Relaxed structures from a DFT study of the reaction GeH4(g) + Cl* → H* + GeH3Cl(g) (exchange with a surface group; the two bonds swap partners) at a surface Si atom on Cl-covered Si(001)-2×1

They can include metastable forms and reference structures, such as a clean host or a free molecule. Learned potentials proposed many of the starting structures, and made any amorphous part.

A slab (Cl16GeH36Si112), relaxed in r2SCAN+rVV10 with the first 64 atoms held:
165
Lattice="15.3748 0 0 0 15.3748 0 0 0 27.5" pbc="T T F"
H 1.922 0.789 6
H 5.766 0.789 6
H 9.609 0.789 6
H 13.453 0.789 6
H 1.922 3.055 6
H 5.766 3.055 6
H 9.609 3.055 6
H 13.453 3.055 6
H 1.922 4.633 6
H 5.766 4.633 6
H 9.609 4.633 6
H 13.453 4.633 6
H 1.922 6.899 6
H 5.766 6.899 6
H 9.609 6.899 6
H 13.453 6.899 6
H 1.922 8.476 6
H 5.766 8.476 6
H 9.609 8.476 6
H 13.453 8.476 6
H 1.922 10.742 6
H 5.766 10.742 6
H 9.609 10.742 6
H 13.453 10.742 6
H 1.922 12.32 6
H 5.766 12.32 6
H 9.609 12.32 6
H 13.453 12.32 6
H 1.922 14.586 6
H 5.766 14.586 6
H 9.609 14.586 6
H 13.453 14.586 6
Si 1.922 1.922 6.968
Si 5.766 1.922 6.968
Si 9.609 1.922 6.968
Si 13.453 1.922 6.968
Si 1.922 5.766 6.968
Si 5.766 5.766 6.968
Si 9.609 5.766 6.968
Si 13.453 5.766 6.968
Si 1.922 9.609 6.968
Si 5.766 9.609 6.968
Si 9.609 9.609 6.968
Si 13.453 9.609 6.968
Si 1.922 13.453 6.968
Si 5.766 13.453 6.968
Si 9.609 13.453 6.968
Si 13.453 13.453 6.968
Si 0 1.922 8.327
Si 3.844 1.922 8.327
Si 7.687 1.922 8.327
Si 11.531 1.922 8.327
Si 0 5.766 8.327
Si 3.844 5.766 8.327
Si 7.687 5.766 8.327
Si 11.531 5.766 8.327
Si 0 9.609 8.327
Si 3.844 9.609 8.327
Si 7.687 9.609 8.327
Si 11.531 9.609 8.327
Si 0 13.453 8.327
Si 3.844 13.453 8.327
Si 7.687 13.453 8.327
Si 11.531 13.453 8.327
Si 3.874 0 9.684
Si 7.657 0 9.684
Si 11.562 0 9.684
Si 15.344 0 9.684
Si 3.874 3.844 9.684
Si 7.657 3.844 9.684
Si 11.562 3.844 9.684
Si 15.344 3.844 9.684
Si 3.874 7.687 9.684
Si 7.657 7.687 9.684
Si 11.562 7.687 9.684
Si 15.344 7.687 9.684
Si 3.874 11.531 9.684
Si 7.657 11.531 9.684
Si 11.562 11.531 9.684
Si 15.344 11.531 9.684
Si 1.922 0 10.964
Si 9.609 0.001 10.964
Si 1.922 3.844 10.964
Si 9.609 3.843 10.964
Si 1.922 7.688 10.964
Si 9.609 7.687 10.964
Si 1.922 11.531 10.964
Si 9.61 11.531 10.964
Si 5.765 0 11.119
Si 13.453 0 11.119
Si 5.765 3.844 11.119
Si 13.453 3.844 11.119
Si 5.765 7.688 11.119
Si 13.453 7.687 11.119
Si 5.765 11.531 11.119
Si 13.453 11.531 11.119
Si 1.922 1.922 12.286
Si 9.609 1.922 12.287
Si 1.922 5.766 12.287
Si 9.61 5.765 12.286
Si 1.922 9.609 12.286
Si 9.609 9.609 12.286
Si 1.922 13.453 12.287
Si 9.609 13.453 12.285
Si 5.765 1.922 12.516
Si 13.453 1.922 12.516
Si 5.765 5.765 12.516
Si 13.452 5.766 12.517
Si 5.765 9.609 12.516
Si 13.452 9.609 12.517
Si 5.765 13.453 12.516
Si 13.453 13.453 12.516
Si 0.093 1.922 13.767
Si 3.751 1.922 13.768
Si 7.78 1.922 13.768
Si 11.438 1.922 13.768
Si 0.092 5.765 13.768
Si 3.751 5.765 13.768
Si 7.78 5.765 13.766
Si 11.438 5.766 13.768
Si 0.093 9.609 13.768
Si 3.751 9.609 13.768
Si 7.78 9.61 13.766
Si 11.438 9.609 13.769
Si 0.093 13.453 13.768
Si 3.751 13.453 13.768
Si 7.78 13.454 13.766
Si 11.438 13.453 13.767
Si 0.712 0 14.981
Si 3.131 0 14.981
Si 8.399 0 14.981
Si 10.818 0 14.981
Si 0.712 3.843 14.981
Si 3.131 3.844 14.981
Si 8.399 3.844 14.981
Si 10.818 3.844 14.981
Si 0.712 7.687 14.981
Si 3.131 7.688 14.981
Si 8.398 7.687 14.978
Si 10.817 7.687 14.983
Si 0.712 11.531 14.982
Si 3.132 11.531 14.982
Si 8.399 11.532 14.979
Si 10.818 11.532 14.98
Cl 0.008 0 16.915
Cl 3.835 0.001 16.916
Cl 11.522 -0.001 16.915
Cl 0.007 3.843 16.915
Cl 3.834 3.844 16.916
Cl 7.696 3.846 16.916
Cl 11.521 3.845 16.916
Cl 0.006 7.688 16.915
Cl 3.836 7.689 16.916
Cl 7.684 7.682 16.91
Cl 11.515 7.684 16.919
Cl 0.008 11.53 16.916
Cl 3.836 11.53 16.916
Cl 7.694 11.53 16.912
Cl 11.523 11.534 16.914
Cl 7.696 15.373 16.915
H 9.831 9.666 18.983
H 7.465 9.78 19.725
Ge 8.855 9.271 20.078
H 8.819 7.756 20.208
H 9.292 9.882 21.401

A slab (Cl15H33Si112), relaxed in r2SCAN+rVV10 with the first 64 atoms held:
160
Lattice="15.3748 0 0 0 15.3748 0 0 0 27.5" pbc="T T F"
H 1.922 0.789 6
H 5.766 0.789 6
H 9.609 0.789 6
H 13.453 0.789 6
H 1.922 3.055 6
H 5.766 3.055 6
H 9.609 3.055 6
H 13.453 3.055 6
H 1.922 4.633 6
H 5.766 4.633 6
H 9.609 4.633 6
H 13.453 4.633 6
H 1.922 6.899 6
H 5.766 6.899 6
H 9.609 6.899 6
H 13.453 6.899 6
H 1.922 8.476 6
H 5.766 8.476 6
H 9.609 8.476 6
H 13.453 8.476 6
H 1.922 10.742 6
H 5.766 10.742 6
H 9.609 10.742 6
H 13.453 10.742 6
H 1.922 12.32 6
H 5.766 12.32 6
H 9.609 12.32 6
H 13.453 12.32 6
H 1.922 14.586 6
H 5.766 14.586 6
H 9.609 14.586 6
H 13.453 14.586 6
Si 1.922 1.922 6.968
Si 5.766 1.922 6.968
Si 9.609 1.922 6.968
Si 13.453 1.922 6.968
Si 1.922 5.766 6.968
Si 5.766 5.766 6.968
Si 9.609 5.766 6.968
Si 13.453 5.766 6.968
Si 1.922 9.609 6.968
Si 5.766 9.609 6.968
Si 9.609 9.609 6.968
Si 13.453 9.609 6.968
Si 1.922 13.453 6.968
Si 5.766 13.453 6.968
Si 9.609 13.453 6.968
Si 13.453 13.453 6.968
Si 0 1.922 8.327
Si 3.844 1.922 8.327
Si 7.687 1.922 8.327
Si 11.531 1.922 8.327
Si 0 5.766 8.327
Si 3.844 5.766 8.327
Si 7.687 5.766 8.327
Si 11.531 5.766 8.327
Si 0 9.609 8.327
Si 3.844 9.609 8.327
Si 7.687 9.609 8.327
Si 11.531 9.609 8.327
Si 0 13.453 8.327
Si 3.844 13.453 8.327
Si 7.687 13.453 8.327
Si 11.531 13.453 8.327
Si 3.874 0 9.685
Si 7.656 0 9.685
Si 11.559 0 9.685
Si 15.343 0 9.684
Si 3.875 3.844 9.685
Si 7.658 3.843 9.683
Si 11.562 3.843 9.684
Si 15.343 3.844 9.685
Si 3.874 7.687 9.684
Si 7.657 7.687 9.683
Si 11.563 7.687 9.683
Si 15.344 7.687 9.684
Si 3.875 11.531 9.685
Si 7.657 11.532 9.683
Si 11.562 11.532 9.684
Si 15.343 11.531 9.684
Si 1.921 0 10.964
Si 9.606 0 10.968
Si 1.922 3.844 10.964
Si 9.61 3.842 10.963
Si 1.921 7.687 10.963
Si 9.611 7.687 10.962
Si 1.921 11.531 10.963
Si 9.61 11.533 10.963
Si 5.766 0 11.12
Si 13.452 0 11.119
Si 5.768 3.844 11.12
Si 13.452 3.846 11.121
Si 5.766 7.687 11.118
Si 13.453 7.687 11.119
Si 5.768 11.531 11.12
Si 13.452 11.53 11.121
Si 1.922 1.922 12.286
Si 9.606 1.923 12.29
Si 1.92 5.766 12.286
Si 9.608 5.764 12.281
Si 1.92 9.609 12.284
Si 9.608 9.611 12.28
Si 1.921 13.453 12.286
Si 9.606 13.452 12.29
Si 5.766 1.922 12.517
Si 13.452 1.922 12.516
Si 5.771 5.766 12.515
Si 13.451 5.768 12.52
Si 5.771 9.608 12.516
Si 13.451 9.607 12.52
Si 5.766 13.452 12.517
Si 13.452 13.453 12.516
Si 0.092 1.921 13.766
Si 3.75 1.922 13.767
Si 7.777 1.923 13.775
Si 11.437 1.923 13.767
Si 0.093 5.767 13.77
Si 3.753 5.764 13.761
Si 7.787 5.777 13.766
Si 11.432 5.769 13.768
Si 0.094 9.607 13.77
Si 3.753 9.611 13.759
Si 7.788 9.597 13.766
Si 11.432 9.607 13.767
Si 0.092 13.453 13.767
Si 3.75 13.453 13.767
Si 7.777 13.45 13.775
Si 11.437 13.453 13.768
Si 0.711 0 14.98
Si 3.13 0 14.98
Si 8.4 -0.001 14.985
Si 10.82 0.001 14.981
Si 0.712 3.843 14.98
Si 3.131 3.845 14.979
Si 10.818 3.845 14.979
Si 8.399 3.853 14.976
Si 0.721 7.687 14.986
Si 3.143 7.688 14.971
Si 8.391 7.687 15.005
Si 10.802 7.688 14.986
Si 0.713 11.531 14.98
Si 3.132 11.53 14.977
Si 8.398 11.52 14.976
Si 10.818 11.53 14.979
H 7.878 7.684 16.402
Cl 0.008 0.001 16.915
Cl 3.834 -0.001 16.915
Cl 11.525 0.003 16.915
Cl 0.012 3.84 16.916
Cl 3.832 3.848 16.915
Cl 11.52 3.845 16.915
Cl 7.699 3.899 16.915
Cl 0.03 7.687 16.925
Cl 3.885 7.691 16.895
Cl 11.552 7.689 16.908
Cl 0.013 11.532 16.916
Cl 3.838 11.524 16.912
Cl 7.7 11.467 16.916
Cl 11.521 11.53 16.915
Cl 7.701 15.373 16.922
